Relaxed point defects in In2BeSiN4 (I-4)

Each is one defect in a periodic cell, named by the atoms that it adds and removes. Nearby atoms may have rearranged, and its site needn't be the most stable one. Unless it was free, the lattice is the bulk crystal's, which may come from another functional.

Si in place of one N atom (Be10In20N39Si11, charge +5), loosely relaxed in r2SCAN:
80
Lattice="-4.596 0 -8.645 -4.596 -9.192 0 -9.192 4.596 0" pbc="T T T"
In -9.136 -9.117 -8.555
In -9.24 0.001 -8.641
N -15.28 -5.726 -7.641
N -10.674 -5.727 -7.619
N -12.331 -3.412 -7.61
N -7.715 -3.424 -7.596
N -15.292 -1.186 -7.621
N -10.69 -1.163 -7.597
N -6.054 -1.151 -7.596
N -12.304 1.19 -7.618
N -7.711 1.168 -7.637
Si -16.168 -4.626 -6.658
In -13.749 -2.227 -6.552
In -13.857 2.206 -6.555
In -9.25 -6.863 -6.534
Be -11.49 -4.562 -6.519
Be -6.939 -4.562 -6.536
In -9.198 -2.282 -6.506
Be -11.484 -0.014 -6.537
Be -6.909 -0.003 -6.525
In -9.148 2.263 -6.522
N -12.681 -5.417 -5.456
N -8.113 -5.397 -5.49
N -15.068 -3.772 -5.533
N -3.41 -0.836 -5.452
N -10.294 0.797 -5.47
N -10.352 -3.758 -5.425
N -5.759 -3.795 -5.413
N -12.663 -0.803 -5.416
N -8.047 -0.809 -5.417
N -5.726 0.847 -5.439
Si -13.761 -4.584 -4.41
Si -9.223 -4.565 -4.368
Si -4.614 -4.597 -4.353
In -11.483 -2.272 -4.368
In -6.91 -2.295 -4.372
Si -9.179 -0.006 -4.355
Si -4.664 0.003 -4.371
Be -6.92 -9.178 -4.336
In -11.511 -6.884 -4.339
In -6.934 -6.657 -4.325
In -11.489 2.081 -4.347
N -8.112 -8.231 -3.464
N -10.323 3.676 -3.506
N -10.004 -5.738 -3.3
N -5.412 -5.715 -3.264
N -8.368 -3.462 -3.303
N -3.812 -3.467 -3.267
N -13.014 -3.45 -3.348
N -10.025 -1.113 -3.28
N -5.412 -1.122 -3.314
N -8.406 1.173 -3.274
In -11.529 -4.589 -2.259
Be -9.153 -2.272 -2.258
In -6.878 -4.535 -2.18
Be -13.808 -2.297 -2.215
Be -4.605 -2.278 -2.174
In -11.495 0.037 -2.207
In -6.893 -0.001 -2.214
Be -9.248 -6.778 -2.113
Be -9.143 2.196 -2.068
In -2.29 0.008 -1.908
N -8.009 -6.068 -1.127
N -10.375 -3.166 -1.129
N -5.761 -3.096 -1.091
N -12.647 -1.466 -1.116
N -8.034 -1.471 -1.12
N -3.463 -1.487 -1.054
N -10.366 1.488 -1.087
N -5.765 1.501 -1.113
N -8.06 3.184 -1.09
N -5.696 -7.688 -1.042
Si -11.345 -2.102 -0.249
In -9.121 -4.565 -0.09
In -9.155 0.015 -0.068
Si -6.929 2.292 -0.081
Si -6.889 -6.867 -0.021
In -4.601 -4.552 -0.019
Si -6.895 -2.277 -0.035
Si -2.311 -2.293 -0.001

Si in place of one N atom (Be10In20N39Si11, charge -1), loosely relaxed in r2SCAN:
80
Lattice="-4.596 0 -8.645 -4.596 -9.192 0 -9.192 4.596 0" pbc="T T T"
In -13.801 -4.577 -8.635
Si -11.442 2.264 -8.644
N -10.76 -5.715 -7.625
N -7.756 -3.466 -7.62
N -12.338 -3.404 -7.572
N -10.653 -1.177 -7.597
N -6.125 -1.238 -7.58
N -15.198 -1.07 -7.642
N -7.673 1.129 -7.616
N -12.274 1.165 -7.566
N -15.16 -5.863 -7.54
Si -16.905 -3.56 -7.452
Be -11.516 -4.578 -6.491
Be -6.898 -4.571 -6.519
In -13.836 -2.299 -6.497
In -9.198 -2.329 -6.508
Be -11.475 -0.014 -6.494
Be -6.885 -0.034 -6.493
In -9.092 2.235 -6.465
In -13.745 2.34 -6.51
In -9.365 -6.802 -6.435
Be -15.896 -4.836 -6.227
N -12.613 -5.456 -5.356
N -8.073 -5.347 -5.382
N -10.338 -3.765 -5.391
N -5.701 -3.759 -5.433
N -8.061 -0.859 -5.424
N -12.651 -0.839 -5.407
N -10.296 0.793 -5.402
N -14.828 -3.819 -5.298
N -3.411 -0.92 -5.265
N -5.783 0.773 -5.328
In -6.947 -6.919 -4.429
In -6.869 -2.309 -4.36
Si -13.794 -0.013 -4.354
Si -13.716 -4.63 -4.262
Si -9.193 -4.563 -4.311
In -11.498 -2.304 -4.318
Si -9.169 -0.037 -4.346
Si -4.6 -0.029 -4.311
In -11.441 2.219 -4.274
In -6.869 2.287 -4.241
N -8.39 -8.056 -3.283
N -5.45 -5.749 -3.326
N -3.791 -3.491 -3.269
N -8.339 -3.435 -3.274
N -5.418 -1.164 -3.251
N -9.997 -1.144 -3.29
N -8.366 1.089 -3.267
N -10.003 -5.7 -3.236
N -12.917 -3.487 -3.216
N -9.976 3.432 -3.225
Be -9.182 -6.883 -2.174
In -6.899 -4.62 -2.198
Be -13.797 -2.294 -2.22
Be -9.131 -2.279 -2.211
Be -4.607 -2.326 -2.178
In -11.445 0.035 -2.223
In -6.867 -0.014 -2.183
In -2.327 -0.008 -2.232
Be -9.161 2.261 -2.167
In -11.472 -4.582 -2.078
N -5.825 -7.687 -1.169
N -10.252 -3.064 -1.167
N -12.59 -1.405 -1.201
N -8.061 -6.055 -1.088
N -5.775 -3.148 -1.079
N -7.993 -1.456 -1.084
N -3.424 -1.5 -1.106
N -5.727 1.443 -1.085
N -10.347 1.474 -1.088
N -7.976 3.029 -1.108
Si -11.391 -2.16 -0.161
In -0.153 -0.087 -0.122
Si -6.919 -6.89 -0.048
In -4.602 -4.649 -0.039
Si -6.894 -2.306 -0.012
Si -2.32 -2.342 -0.021
In -9.126 0.046 -0.022
In -4.571 -0.028 -0.018

Si in place of one N atom (Be10In20N39Si11, charge +2, atomic moments summing to 0.6 μB), loosely relaxed in r2SCAN:
80
Lattice="-4.596 0 -8.645 -4.596 -9.192 0 -9.192 4.596 0" pbc="T T T"
Si -16.613 -3.973 -7.686
N -10.67 -5.786 -7.589
N -15.492 -5.467 -7.578
N -7.747 -3.469 -7.593
N -12.304 -3.401 -7.56
N -6.16 -1.226 -7.552
N -15.183 -1.114 -7.628
N -10.673 -1.143 -7.574
N -12.302 1.24 -7.557
N -7.73 1.179 -7.601
In -9.255 -6.957 -6.481
Be -11.477 -4.577 -6.486
Be -6.892 -4.592 -6.517
In -13.782 -2.275 -6.473
In -9.195 -2.301 -6.504
In -4.616 -2.276 -6.467
Be -11.491 0.022 -6.491
Be -6.926 -0.023 -6.479
In -9.131 2.298 -6.453
Be -15.877 -4.902 -5.88
N -8.067 -5.463 -5.449
N -12.656 -5.404 -5.388
N -10.321 -3.776 -5.411
N -5.729 -3.771 -5.398
N -12.648 -0.81 -5.388
N -8.072 -0.822 -5.414
N -5.755 0.781 -5.368
N -10.317 0.86 -5.421
N -14.893 -3.748 -5.289
N -3.46 -0.886 -5.251
Si -9.179 -4.595 -4.362
In -6.885 -2.277 -4.352
In -11.479 -6.887 -4.298
In -6.927 -6.863 -4.287
Si -13.747 -4.591 -4.261
Si -4.607 -4.602 -4.328
In -11.469 -2.29 -4.344
Si -9.179 0.007 -4.35
Si -4.633 0 -4.265
In -11.483 2.188 -4.206
N -10.003 -5.711 -3.275
N -5.417 -5.735 -3.26
N -8.328 -3.463 -3.321
N -10.008 -1.107 -3.294
N -8.369 1.138 -3.276
N -8.416 -8.033 -3.244
N -12.929 -3.454 -3.241
N -3.803 -3.494 -3.216
N -5.441 -1.131 -3.22
N -10.026 3.467 -3.25
Be -9.114 -2.27 -2.261
Be -9.207 -6.845 -2.154
In -11.46 -4.57 -2.174
In -6.872 -4.565 -2.189
Be -13.788 -2.308 -2.181
In -11.481 -0.013 -2.166
In -6.884 0.045 -2.152
In -2.375 -0.011 -2.214
Be -9.204 2.287 -2.202
Be -4.625 -2.303 -2.131
N -10.217 -3.074 -1.22
N -5.828 -7.705 -1.138
N -8.041 -6.032 -1.075
N -12.594 -1.499 -1.07
N -3.457 -1.477 -1.07
N -7.993 -1.44 -1.086
N -10.373 1.483 -1.083
N -8.051 3.118 -1.147
N -5.764 -3.134 -1.045
N -5.764 1.56 -1.01
Si -11.279 -2.193 -0.158
In -9.118 -4.516 -0.053
In -0.265 -0.118 -0.144
Si -6.916 -6.88 -0.029
In -4.599 -4.63 -0.003
Si -6.884 -2.273 -0.002
Si -2.349 -2.338 -0.005
In -4.616 0.008 -0.001
In -9.134 0.062 -0.029
Si -6.971 2.346 -0.023

Si in place of one N atom (Be10In20N39Si11, charge +4, atomic moments summing to 0.6 μB), loosely relaxed in r2SCAN:
80
Lattice="-4.596 0 -8.645 -4.596 -9.192 0 -9.192 4.596 0" pbc="T T T"
In -18.28 -4.555 -8.524
N -15.234 -5.789 -7.641
N -10.688 -5.713 -7.609
N -12.341 -3.404 -7.609
N -7.725 -3.417 -7.604
N -10.687 -1.16 -7.602
N -6.057 -1.162 -7.601
N -15.289 -1.13 -7.61
N -12.305 1.184 -7.624
N -7.697 1.157 -7.636
Si -16.211 -4.717 -6.702
In -9.139 -6.848 -6.63
In -13.779 -2.228 -6.562
In -13.854 2.207 -6.553
Be -11.491 -4.564 -6.523
Be -6.945 -4.539 -6.519
In -9.199 -2.283 -6.505
Be -11.487 -0.013 -6.541
Be -6.884 0 -6.53
In -9.128 2.247 -6.517
N -15.091 -3.802 -5.569
N -12.673 -5.42 -5.454
N -8.112 -5.35 -5.458
N -10.294 0.789 -5.47
N -5.679 0.864 -5.469
N -5.763 -3.776 -5.402
N -10.359 -3.745 -5.416
N -3.403 -0.879 -5.411
N -12.677 -0.803 -5.422
N -8.038 -0.81 -5.421
In -11.466 -6.884 -4.367
In -6.944 -6.669 -4.355
Si -13.764 -4.587 -4.425
Si -9.228 -4.551 -4.352
Si -4.621 -4.592 -4.351
In -11.493 -2.262 -4.367
In -6.92 -2.294 -4.353
Si -9.173 -0.008 -4.36
Si -4.656 0.004 -4.377
Be -2.322 0.001 -4.35
In -11.48 2.068 -4.329
N -8.101 -8.235 -3.464
N -10.313 3.673 -3.511
N -13.028 -3.443 -3.359
N -10.006 -5.723 -3.28
N -5.431 -5.717 -3.277
N -3.816 -3.47 -3.265
N -8.393 -3.445 -3.268
N -10.022 -1.111 -3.285
N -5.416 -1.113 -3.315
N -8.39 1.175 -3.297
Be -4.62 -6.881 -2.215
In -11.537 -4.569 -2.245
In -6.889 -4.54 -2.18
Be -9.182 -2.262 -2.225
Be -4.606 -2.274 -2.182
In -11.487 0.031 -2.201
In -6.9 -0.001 -2.219
Be -9.246 -6.775 -2.105
Be -9.122 2.188 -2.08
In -2.26 0.014 -1.91
N -12.657 -1.416 -1.152
N -8.009 -6.071 -1.119
N -10.444 -3.137 -1.056
N -5.773 -3.085 -1.1
N -8.043 -1.461 -1.115
N -3.453 -1.484 -1.069
N -10.359 1.497 -1.103
N -5.75 1.478 -1.123
N -8.035 3.15 -1.118
N -5.673 -7.696 -1.021
In -9.14 -4.557 -0.087
Si -11.478 -2.112 -0.132
In -9.176 0.014 -0.061
Si -6.912 2.27 -0.091
Si -6.876 -6.866 -0.01
In -4.619 -4.546 -0.029
Si -6.905 -2.272 -0.036
Si -2.308 -2.294 -0.009
In -4.627 -0.005 -0.003

Si in place of one Be atom (Be9In20N40Si11, charge +2), loosely relaxed in r2SCAN:
80
Lattice="-4.596 0 -8.645 -4.596 -9.192 0 -9.192 4.596 0" pbc="T T T"
Si -11.479 -6.924 -8.636
In -13.804 -4.538 -8.605
Si -16.092 -2.292 -8.644
Si -11.489 -2.304 -8.641
Si -6.891 -2.309 -8.637
In -9.176 -0.063 -8.601
In -4.601 -0.004 -8.625
Si -11.507 2.326 -8.64
N -15.252 -5.755 -7.596
N -10.685 -5.764 -7.604
N -16.912 -3.43 -7.581
N -12.304 -3.437 -7.574
N -7.723 -3.434 -7.572
N -15.261 -1.17 -7.577
N -10.669 -1.174 -7.572
N -6.07 -1.17 -7.572
N -12.293 1.168 -7.603
N -7.739 1.166 -7.589
In -9.194 -6.887 -6.503
Be -16.09 -4.583 -6.485
Be -11.492 -4.603 -6.486
Be -6.885 -4.593 -6.492
In -13.77 -2.28 -6.488
In -9.199 -2.32 -6.469
Be -11.485 0.003 -6.486
Be -6.902 -0.007 -6.486
In -13.778 2.294 -6.489
In -9.211 2.298 -6.484
N -12.657 -5.421 -5.399
N -8.061 -5.439 -5.383
N -14.916 -3.775 -5.401
N -10.328 -3.804 -5.367
N -5.719 -3.775 -5.396
N -12.648 -0.818 -5.395
N -8.067 -0.825 -5.395
N -3.464 -0.806 -5.377
N -10.325 0.824 -5.396
N -5.732 0.845 -5.386
In -6.837 -6.876 -4.368
In -6.892 -2.301 -4.355
In -6.958 2.278 -4.36
Si -13.789 -4.6 -4.329
Si -9.167 -4.59 -4.33
In -11.49 -2.291 -4.326
Si -13.775 0.005 -4.326
Si -9.205 -0.008 -4.325
Si -4.626 -0.015 -4.34
In -11.495 2.288 -4.326
N -5.415 -5.723 -3.255
N -12.976 -3.457 -3.271
N -8.365 -3.475 -3.252
N -3.772 -3.462 -3.254
N -10.015 -1.138 -3.257
N -5.424 -1.125 -3.254
N -10.013 3.456 -3.269
N -8.38 -8.042 -3.228
N -10.009 -5.755 -3.221
N -8.376 1.123 -3.25
Si -9.19 -6.895 -2.165
Be -4.595 -6.883 -2.164
In -6.848 -4.55 -2.187
Be -9.2 -2.295 -2.165
Be -4.588 -2.298 -2.167
In -6.942 -0.051 -2.186
In -11.488 0 -2.163
Be -9.197 2.292 -2.163
In -11.542 -4.549 -2.144
In -2.252 -0.045 -2.137
N -5.769 -7.721 -1.078
N -8.048 -6.082 -1.102
N -10.364 -3.119 -1.077
N -5.755 -3.114 -1.064
N -12.623 -1.476 -1.071
N -8.032 -1.485 -1.057
N -3.424 -1.479 -1.072
N -10.358 1.475 -1.067
N -5.74 1.484 -1.104
N -8.021 3.125 -1.081
In -4.587 -4.593 -0.007
In -9.2 0.002 -0.001

Si in place of one In atom (Be10In19N40Si11, charge +1), loosely relaxed in r2SCAN:
80
Lattice="-4.596 0 -8.645 -4.596 -9.192 0 -9.192 4.596 0" pbc="T T T"
Si -11.449 -6.948 -8.598
In -13.812 -4.599 -8.627
In -9.208 -4.613 -8.616
Si -11.491 -2.324 -8.643
Si -16.162 -2.247 -8.613
In -4.621 0.017 -8.592
Si -11.53 2.313 -8.627
N -15.325 -5.723 -7.564
N -12.289 -3.476 -7.574
N -7.741 -3.433 -7.576
N -15.269 -1.161 -7.577
N -10.678 -1.179 -7.581
N -6.096 -1.177 -7.573
N -12.344 1.162 -7.574
N -7.745 1.157 -7.564
N -7.963 -7.8 -7.426
N -10.445 -5.986 -7.43
Si -9.211 -6.895 -6.476
Be -6.914 -4.61 -6.545
In -13.785 -2.314 -6.498
In -9.193 -2.279 -6.475
In -4.639 -2.327 -6.475
Be -11.509 -0.005 -6.488
Be -6.918 0.007 -6.544
In -9.23 2.308 -6.491
Be -16.124 -4.593 -6.426
Be -11.494 -4.589 -6.42
N -8.302 -5.648 -5.536
N -5.523 1.05 -5.533
N -12.67 -5.422 -5.401
N -14.937 -3.775 -5.405
N -10.343 -3.764 -5.391
N -5.799 -3.815 -5.394
N -12.681 -0.832 -5.4
N -8.035 -0.791 -5.389
N -3.486 -0.837 -5.399
N -10.334 0.819 -5.394
In -11.482 -6.891 -4.358
In -6.937 -6.908 -4.366
Si -4.566 0.055 -4.352
Si -9.263 -4.658 -4.347
Si -13.806 -4.599 -4.33
Si -4.637 -4.619 -4.337
In -11.506 -2.289 -4.317
In -6.917 -2.299 -4.316
Si -9.19 0.012 -4.323
In -11.511 2.288 -4.33
N -5.47 -5.754 -3.287
N -12.983 -3.464 -3.271
N -8.379 -3.537 -3.306
N -3.816 -3.468 -3.285
N -10.012 -1.134 -3.259
N -5.454 -1.068 -3.319
N -8.354 1.149 -3.268
N -10.035 3.459 -3.272
N -8.365 -8.051 -3.23
N -10.053 -5.737 -3.219
Be -4.624 -6.902 -2.176
In -11.535 -4.591 -2.154
In -6.907 -4.626 -2.158
Be -9.222 -2.308 -2.159
Be -4.603 -2.298 -2.179
In -11.516 0.008 -2.185
In -6.904 0.015 -2.153
In -2.3 -0.007 -2.161
Be -9.21 2.318 -2.165
Be -9.201 -6.897 -2.128
N -5.765 -7.743 -1.069
N -5.769 -3.149 -1.072
N -12.652 -1.453 -1.092
N -8.031 -1.504 -1.075
N -3.449 -1.478 -1.08
N -10.38 1.469 -1.078
N -7.982 -6.062 -0.977
N -10.438 -3.136 -1.001
N -5.783 1.493 -1.039
N -8.066 3.149 -1.037
Si -2.322 -2.305 -0.008
In -9.203 -0.007 -0.023
In -4.615 -0.003 -0.005

In in place of one N atom (Be10In21N39Si10, charge +2, atomic moments summing to 1.4 μB), loosely relaxed in r2SCAN:
80
Lattice="-4.596 0 -8.645 -4.596 -9.192 0 -9.192 4.596 0" pbc="T T T"
N -10.735 -5.73 -7.639
N -7.761 -3.478 -7.613
N -12.31 -3.406 -7.578
N -10.66 -1.167 -7.589
N -6.152 -1.244 -7.572
N -15.2 -1.104 -7.624
N -7.686 1.137 -7.631
N -12.283 1.187 -7.564
N -15.249 -5.736 -7.52
In -16.849 -3.85 -7.338
Be -11.506 -4.564 -6.496
Be -6.904 -4.569 -6.513
In -13.764 -2.273 -6.501
In -9.197 -2.317 -6.505
Be -11.474 -0.005 -6.497
Be -6.906 -0.029 -6.502
In -9.075 2.221 -6.47
In -13.791 2.299 -6.516
In -9.412 -6.735 -6.362
Be -15.639 -5.115 -5.959
N -12.632 -5.441 -5.375
N -8.059 -5.36 -5.392
N -10.331 -3.776 -5.401
N -5.715 -3.766 -5.421
N -12.642 -0.823 -5.399
N -8.066 -0.844 -5.42
N -3.405 -0.832 -5.384
N -10.3 0.816 -5.41
N -5.791 0.797 -5.362
N -14.859 -3.789 -5.342
In -6.922 -6.866 -4.357
In -6.876 -2.292 -4.363
Si -13.796 -0.013 -4.352
Si -13.718 -4.609 -4.271
Si -9.185 -4.55 -4.315
In -11.477 -2.298 -4.337
Si -9.174 -0.03 -4.342
Si -4.615 0.018 -4.328
In -11.468 2.178 -4.246
In -6.906 2.293 -4.221
N -8.4 -8.025 -3.303
N -10.001 -5.7 -3.256
N -5.42 -5.742 -3.294
N -3.79 -3.489 -3.255
N -8.334 -3.43 -3.279
N -10.009 -1.136 -3.277
N -5.39 -1.145 -3.285
N -8.373 1.093 -3.255
N -12.926 -3.471 -3.236
N -10.014 3.456 -3.25
In -2.399 -0.005 -2.261
Be -9.191 -6.86 -2.172
In -6.884 -4.589 -2.2
Be -13.794 -2.311 -2.214
Be -9.113 -2.271 -2.226
Be -4.61 -2.31 -2.172
In -11.472 0.006 -2.2
In -6.849 -0.005 -2.179
Be -9.178 2.24 -2.195
In -11.46 -4.575 -2.133
N -5.817 -7.71 -1.172
N -10.243 -3.1 -1.154
N -8.039 -6.057 -1.103
N -5.764 -3.132 -1.087
N -12.601 -1.474 -1.113
N -7.992 -1.453 -1.092
N -3.441 -1.493 -1.103
N -10.364 1.473 -1.085
N -5.732 1.486 -1.06
N -7.982 3.064 -1.127
In -0.287 -0.206 -0.28
Si -11.295 -2.128 -0.193
Si -6.913 -6.898 -0.058
In -9.13 -4.581 -0.012
In -4.612 -4.622 -0.038
Si -2.352 -2.353 -0.018
Si -6.88 -2.291 -0.018
In -4.594 -0.025 -0.013
In -9.115 0.053 -0.045
Si -6.877 2.281 -0.001

In in place of one N atom (Be10In21N39Si10, charge +4), loosely relaxed in r2SCAN:
80
Lattice="-4.596 0 -8.645 -4.596 -9.192 0 -9.192 4.596 0" pbc="T T T"
In -13.703 -4.599 -8.641
Si -11.49 2.299 -8.621
N -10.727 -5.707 -7.666
N -12.312 -3.398 -7.577
N -7.745 -3.447 -7.594
N -15.271 -1.167 -7.591
N -6.11 -1.206 -7.56
N -10.671 -1.148 -7.583
N -12.302 1.195 -7.552
N -7.683 1.151 -7.638
N -15.264 -5.717 -7.493
In -16.659 -3.902 -7.214
Be -6.931 -4.564 -6.497
Be -11.509 -4.541 -6.497
In -13.734 -2.253 -6.493
In -9.197 -2.282 -6.494
In -4.62 -2.322 -6.486
Be -11.479 0.006 -6.489
Be -6.901 -0.016 -6.504
In -9.063 2.204 -6.454
In -9.447 -6.703 -6.388
Be -15.598 -5.233 -5.863
N -12.647 -5.422 -5.389
N -8.075 -5.411 -5.413
N -14.919 -3.768 -5.394
N -10.329 -3.768 -5.412
N -5.749 -3.777 -5.408
N -12.65 -0.804 -5.386
N -8.055 -0.812 -5.403
N -3.412 -0.825 -5.396
N -10.306 0.821 -5.395
N -5.737 0.822 -5.417
In -6.923 -6.844 -4.294
Si -13.737 -4.59 -4.293
Si -9.201 -4.556 -4.324
Si -4.622 -4.601 -4.343
In -11.471 -2.283 -4.342
In -6.892 -2.282 -4.349
Si -9.174 -0.015 -4.32
Si -4.611 0.027 -4.325
In -11.484 2.162 -4.223
In -6.915 2.289 -4.237
N -8.403 -8.021 -3.292
N -10.017 -5.705 -3.269
N -5.431 -5.726 -3.277
N -12.953 -3.446 -3.261
N -8.361 -3.436 -3.275
N -10.015 -1.128 -3.251
N -5.407 -1.12 -3.287
N -10.032 3.478 -3.268
N -3.819 -3.471 -3.246
N -8.375 1.122 -3.232
Be -9.212 -6.854 -2.169
In -11.48 -4.576 -2.186
In -6.892 -4.561 -2.189
Be -13.809 -2.285 -2.23
Be -9.123 -2.262 -2.222
Be -4.624 -2.282 -2.166
In -11.481 0.05 -2.211
In -6.865 -0.001 -2.157
In -2.402 0.001 -2.246
Be -9.196 2.271 -2.178
N -5.799 -7.688 -1.158
N -8.045 -6.052 -1.115
N -10.341 -3.151 -1.059
N -5.778 -3.096 -1.091
N -8.031 -1.457 -1.077
N -3.439 -1.474 -1.087
N -12.641 -1.438 -1.124
N -10.36 1.49 -1.069
N -5.765 1.515 -1.05
N -8.002 3.169 -1.042
Si -11.322 -2.029 -0.262
In -0.294 -0.135 -0.254
Si -6.921 -6.88 -0.065
In -4.619 -4.553 -0.037
Si -6.89 -2.273 -0.01
Si -2.342 -2.323 -0.005
In -4.609 -0.006 -0.015
In -9.131 0.058 -0.032

In in place of one N atom (Be10In21N39Si10, charge +3, atomic moments summing to 0.7 μB), loosely relaxed in r2SCAN:
80
Lattice="-4.596 0 -8.645 -4.596 -9.192 0 -9.192 4.596 0" pbc="T T T"
In -13.717 -4.583 -8.63
Si -11.486 2.289 -8.639
N -10.732 -5.715 -7.658
N -7.77 -3.466 -7.602
N -12.31 -3.395 -7.568
N -10.67 -1.152 -7.581
N -6.16 -1.236 -7.574
N -15.225 -1.096 -7.576
N -12.295 1.201 -7.55
N -7.692 1.152 -7.631
N -15.272 -5.705 -7.511
In -16.88 -3.986 -7.327
Be -11.51 -4.548 -6.49
Be -6.913 -4.548 -6.488
In -13.76 -2.262 -6.487
In -9.198 -2.293 -6.495
In -4.62 -2.292 -6.505
Be -11.481 0.008 -6.489
Be -6.901 -0.015 -6.524
In -9.074 2.224 -6.456
In -9.402 -6.66 -6.382
Be -15.595 -5.111 -5.917
N -12.633 -5.43 -5.371
N -8.053 -5.37 -5.38
N -10.327 -3.769 -5.4
N -5.735 -3.752 -5.402
N -12.65 -0.806 -5.388
N -8.056 -0.821 -5.411
N -3.399 -0.802 -5.397
N -10.303 0.822 -5.402
N -5.722 0.833 -5.441
N -14.85 -3.763 -5.324
In -6.9 -6.853 -4.321
Si -13.712 -4.593 -4.257
Si -4.612 -4.591 -4.343
Si -9.195 -4.544 -4.304
In -11.481 -2.287 -4.339
In -6.892 -2.278 -4.34
Si -9.175 -0.023 -4.332
Si -4.607 0.041 -4.337
In -11.467 2.185 -4.242
In -6.895 2.29 -4.24
N -8.406 -8.003 -3.306
N -10.01 -5.696 -3.254
N -5.418 -5.719 -3.274
N -3.801 -3.462 -3.253
N -8.366 -3.42 -3.252
N -10.018 -1.13 -3.259
N -5.402 -1.108 -3.296
N -8.364 1.103 -3.258
N -12.923 -3.453 -3.222
N -10.017 3.469 -3.244
In -2.42 0.001 -2.266
Be -9.202 -6.851 -2.164
In -6.896 -4.574 -2.191
Be -13.806 -2.296 -2.205
Be -9.137 -2.256 -2.199
Be -4.622 -2.281 -2.176
In -11.486 0.023 -2.202
In -6.862 0.003 -2.155
Be -9.176 2.244 -2.195
In -11.465 -4.575 -2.141
N -5.826 -7.703 -1.178
N -8.048 -6.044 -1.099
N -5.787 -3.094 -1.099
N -3.451 -1.482 -1.099
N -12.634 -1.446 -1.09
N -8.027 -1.446 -1.072
N -10.372 1.48 -1.081
N -7.985 3.074 -1.127
N -10.344 -3.12 -1.026
N -5.74 1.497 -1.046
In -0.317 -0.222 -0.322
Si -6.919 -6.892 -0.064
In -4.637 -4.562 -0.052
Si -11.352 -2.05 -0.148
Si -6.895 -2.272 -0.008
Si -2.364 -2.346 -0.015
In -4.6 -0.016 -0.005
In -9.134 0.067 -0.024

In in place of one N atom (Be10In21N39Si10, charge +1, atomic moments summing to 0.7 μB), loosely relaxed in r2SCAN:
80
Lattice="-4.596 0 -8.645 -4.596 -9.192 0 -9.192 4.596 0" pbc="T T T"
N -10.739 -5.74 -7.635
N -7.778 -3.496 -7.622
N -12.309 -3.402 -7.575
N -6.214 -1.275 -7.567
N -10.661 -1.169 -7.591
N -15.147 -1.038 -7.622
N -7.693 1.138 -7.626
N -12.271 1.203 -7.559
N -15.253 -5.724 -7.524
In -16.878 -3.835 -7.408
Be -11.506 -4.569 -6.495
Be -6.89 -4.558 -6.514
In -13.78 -2.271 -6.503
In -9.199 -2.327 -6.512
Be -11.475 0.001 -6.499
Be -6.916 -0.034 -6.507
In -9.085 2.239 -6.475
In -13.788 2.338 -6.527
In -9.393 -6.754 -6.373
Be -15.649 -5.057 -5.972
N -12.622 -5.445 -5.369
N -8.05 -5.362 -5.387
N -10.33 -3.776 -5.4
N -5.707 -3.747 -5.42
N -8.075 -0.853 -5.421
N -12.641 -0.825 -5.399
N -3.387 -0.828 -5.361
N -10.3 0.818 -5.418
N -5.791 0.795 -5.354
N -14.831 -3.789 -5.315
In -6.913 -6.878 -4.363
In -6.874 -2.29 -4.362
Si -13.792 -0.005 -4.358
Si -9.182 -0.033 -4.35
Si -13.706 -4.615 -4.258
Si -9.182 -4.554 -4.314
In -11.483 -2.303 -4.336
Si -4.607 0.019 -4.326
In -11.463 2.183 -4.246
In -6.899 2.299 -4.212
N -8.397 -8.025 -3.297
N -5.415 -5.737 -3.296
N -3.786 -3.494 -3.255
N -8.337 -3.428 -3.278
N -10.01 -1.139 -3.286
N -5.387 -1.145 -3.284
N -8.378 1.082 -3.269
N -10.003 3.445 -3.253
N -10 -5.689 -3.244
N -12.918 -3.471 -3.227
In -2.381 -0.02 -2.255
Be -9.189 -6.86 -2.168
In -6.888 -4.597 -2.204
Be -13.796 -2.324 -2.198
Be -9.114 -2.271 -2.227
Be -4.612 -2.314 -2.175
In -11.474 -0.014 -2.191
In -6.846 0.001 -2.183
Be -9.17 2.235 -2.202
In -11.473 -4.567 -2.099
N -5.845 -7.714 -1.191
N -7.984 3.014 -1.172
N -8.047 -6.048 -1.097
N -10.239 -3.077 -1.148
N -5.769 -3.141 -1.088
N -12.587 -1.485 -1.093
N -3.456 -1.503 -1.113
N -7.986 -1.447 -1.098
N -10.375 1.469 -1.098
N -5.72 1.478 -1.055
In -0.311 -0.228 -0.249
Si -6.917 -6.905 -0.063
Si -11.281 -2.128 -0.115
In -9.097 0.081 -0.054
In -9.142 -4.566 -0.012
In -4.619 -4.645 -0.046
Si -2.369 -2.368 -0.028
Si -6.882 -2.29 -0.021
In -4.587 -0.032 -0.015
Si -6.881 2.289 -0.016
